Relaxed structures from a DFT study of atomic Cl adsorbed on GaN(0001), with H on three in four of the top Ga atoms

They can include metastable forms and reference structures, such as a clean host or a free molecule. Learned potentials proposed many of the starting structures, and made any amorphous part.

A slab (ClGa48H18N48, net moment 1 μB), relaxed in r2SCAN+rVV10 with the first 57 atoms held:
115
Lattice="11.0056 0 0 -5.5028 9.5311 0 0 0 28" pbc="T T F"
H 1.828 0.011 5
H -0.904 1.589 5
H 1.828 3.166 5
H 7.331 3.188 5
H 4.598 4.766 5
H 7.331 6.343 5
H 1.828 6.365 5
H -0.904 7.943 5
H 1.828 9.52 5
N 7.339 0.003 6.02
N 4.586 1.589 5.953
N 10.085 1.589 6.02
N 1.836 3.18 6.02
N 7.339 3.174 6.02
N -0.917 4.766 5.953
N 4.582 4.766 6.02
N -3.667 6.357 6.02
N 1.836 6.351 6.02
N -0.921 7.943 6.02
N 4.586 7.943 5.953
N -3.667 9.528 6.02
Ga 3.708 0.068 6.603
Ga 0.917 1.589 6.64
Ga 6.341 1.589 6.603
Ga 3.708 3.109 6.603
Ga -1.795 3.245 6.603
Ga 0.839 4.766 6.603
Ga 6.42 4.766 6.64
Ga -1.795 6.286 6.603
Ga 3.708 6.422 6.603
Ga 0.917 7.943 6.64
Ga 6.341 7.943 6.603
Ga 3.708 9.463 6.603
N 3.668 0 8.559
N 9.171 0 8.559
N 0.917 1.589 8.559
N 6.42 1.589 8.559
N -1.834 3.177 8.559
N 3.668 3.177 8.559
N 0.917 4.766 8.559
N 6.42 4.766 8.559
N -1.834 6.354 8.559
N 3.668 6.354 8.559
N -4.586 7.943 8.559
N 0.917 7.943 8.559
Ga 1.834 0 9.197
Ga 7.337 0 9.197
Ga -0.917 1.589 9.197
Ga 4.586 1.589 9.197
Ga 1.834 3.177 9.197
Ga 7.337 3.177 9.197
Ga -0.917 4.766 9.197
Ga 4.586 4.766 9.197
Ga -3.668 6.354 9.197
Ga 1.834 6.354 9.197
Ga -0.917 7.943 9.197
Ga 4.586 7.943 9.197
N 1.829 0.009 11.13
N -0.914 1.598 11.135
N 1.825 3.178 11.134
N 7.343 3.185 11.134
N -0.917 4.766 11.145
N 4.596 4.766 11.13
N -3.663 6.347 11.134
N 1.825 6.353 11.134
N -0.914 7.935 11.134
N 1.829 9.523 11.13
N 4.586 1.589 11.159
N 4.586 7.943 11.159
Ga 9.158 0.029 11.773
Ga 0.914 1.595 11.828
Ga 6.452 1.592 11.773
Ga -1.832 3.181 11.822
Ga 3.65 3.203 11.772
Ga 0.914 4.766 11.821
Ga 6.427 4.766 11.827
Ga 3.651 6.329 11.772
Ga -1.832 6.352 11.821
Ga -4.554 7.94 11.773
Ga 0.914 7.938 11.827
Ga -1.847 9.503 11.773
N 9.152 0.017 13.725
N 0.912 1.597 13.736
N 6.444 1.581 13.725
N 3.663 3.202 13.724
N 9.166 3.169 13.744
N 0.929 4.767 13.744
N 6.43 4.765 13.736
N 3.665 6.331 13.723
N -1.839 6.365 13.744
N 0.913 7.936 13.736
N -4.562 7.95 13.724
N -1.853 9.516 13.724
Ga 4.587 1.591 14.007
Ga 4.587 7.945 14.007
Ga -0.916 4.767 14.398
Ga 1.82 0.027 14.499
Ga -0.907 1.601 14.509
Ga 1.822 3.176 14.507
Ga 7.342 3.192 14.509
Ga 4.616 4.767 14.499
Ga 7.342 6.343 14.507
Ga 1.822 6.36 14.508
Ga -0.906 7.935 14.509
Ga 1.82 9.507 14.5
H 7.344 0.012 16.042
H 10.08 1.505 16.047
H 1.912 3.143 16.045
H 7.267 3.128 16.047
H 4.578 4.766 16.041
H 1.92 6.395 16.045
H 7.266 6.403 16.045
H -0.924 8.036 16.045
H -3.665 9.523 16.041
Cl -0.913 4.776 16.562

A slab (ClGa48H18N48, net moment 1 μB), relaxed in r2SCAN+rVV10 with the first 57 atoms held:
115
Lattice="11.0056 0 0 -5.5028 9.5311 0 0 0 28" pbc="T T F"
H 1.828 0.011 5
H -0.904 1.589 5
H 1.828 3.166 5
H 7.331 3.188 5
H 4.598 4.766 5
H 7.331 6.343 5
H 1.828 6.365 5
H -0.904 7.943 5
H 1.828 9.52 5
N 7.339 0.003 6.02
N 4.586 1.589 5.953
N 10.085 1.589 6.02
N 1.836 3.18 6.02
N 7.339 3.174 6.02
N -0.917 4.766 5.953
N 4.582 4.766 6.02
N -3.667 6.357 6.02
N 1.836 6.351 6.02
N -0.921 7.943 6.02
N 4.586 7.943 5.953
N -3.667 9.528 6.02
Ga 3.708 0.068 6.603
Ga 0.917 1.589 6.64
Ga 6.341 1.589 6.603
Ga 3.708 3.109 6.603
Ga -1.795 3.245 6.603
Ga 0.839 4.766 6.603
Ga 6.42 4.766 6.64
Ga -1.795 6.286 6.603
Ga 3.708 6.422 6.603
Ga 0.917 7.943 6.64
Ga 6.341 7.943 6.603
Ga 3.708 9.463 6.603
N 3.668 0 8.559
N 9.171 0 8.559
N 0.917 1.589 8.559
N 6.42 1.589 8.559
N -1.834 3.177 8.559
N 3.668 3.177 8.559
N 0.917 4.766 8.559
N 6.42 4.766 8.559
N -1.834 6.354 8.559
N 3.668 6.354 8.559
N -4.586 7.943 8.559
N 0.917 7.943 8.559
Ga 1.834 0 9.197
Ga 7.337 0 9.197
Ga -0.917 1.589 9.197
Ga 4.586 1.589 9.197
Ga 1.834 3.177 9.197
Ga 7.337 3.177 9.197
Ga -0.917 4.766 9.197
Ga 4.586 4.766 9.197
Ga -3.668 6.354 9.197
Ga 1.834 6.354 9.197
Ga -0.917 7.943 9.197
Ga 4.586 7.943 9.197
N 1.833 0.005 11.136
N -0.911 1.59 11.14
N 1.833 3.175 11.132
N 7.334 3.184 11.133
N 4.593 4.768 11.133
N 7.336 6.349 11.133
N 1.83 6.357 11.134
N -0.911 7.937 11.132
N 1.828 9.525 11.132
N 4.586 1.589 11.162
N -0.916 4.764 11.157
N 4.585 7.943 11.163
Ga 9.153 0.018 11.769
Ga 0.926 1.592 11.816
Ga 6.447 1.59 11.778
Ga 3.657 3.203 11.775
Ga 9.158 3.166 11.779
Ga 0.936 4.766 11.788
Ga 6.42 4.768 11.826
Ga 3.653 6.331 11.78
Ga -1.844 6.369 11.786
Ga -4.559 7.94 11.779
Ga 0.915 7.939 11.825
Ga -1.842 9.505 11.774
N 9.148 0.015 13.738
N 0.923 1.604 13.737
N 6.446 1.591 13.736
N 3.662 3.201 13.731
N 9.153 3.163 13.741
N 0.938 4.765 13.738
N 6.419 4.768 13.733
N 3.654 6.336 13.74
N -1.845 6.365 13.735
N -4.566 7.937 13.743
N 0.917 7.939 13.732
N -1.831 9.506 13.736
Ga 4.587 1.592 14.017
Ga 4.584 7.941 14.031
Ga -0.913 4.765 14.1
Ga -0.899 1.587 14.381
Ga 1.83 0.021 14.514
Ga 1.836 3.171 14.502
Ga 7.313 3.2 14.499
Ga 4.613 4.768 14.493
Ga 7.331 6.33 14.494
Ga 1.819 6.373 14.492
Ga -0.893 7.932 14.488
Ga 1.805 9.507 14.501
H 1.883 3.221 16.044
H 7.307 3.195 16.043
H 4.582 4.77 16.039
H -3.65 6.344 16.042
H 1.822 6.349 16.04
H -0.917 7.899 16.038
H 1.788 9.519 16.044
H -0.916 4.36 16.318
H -0.934 5.12 16.288
Cl -0.884 1.569 16.56
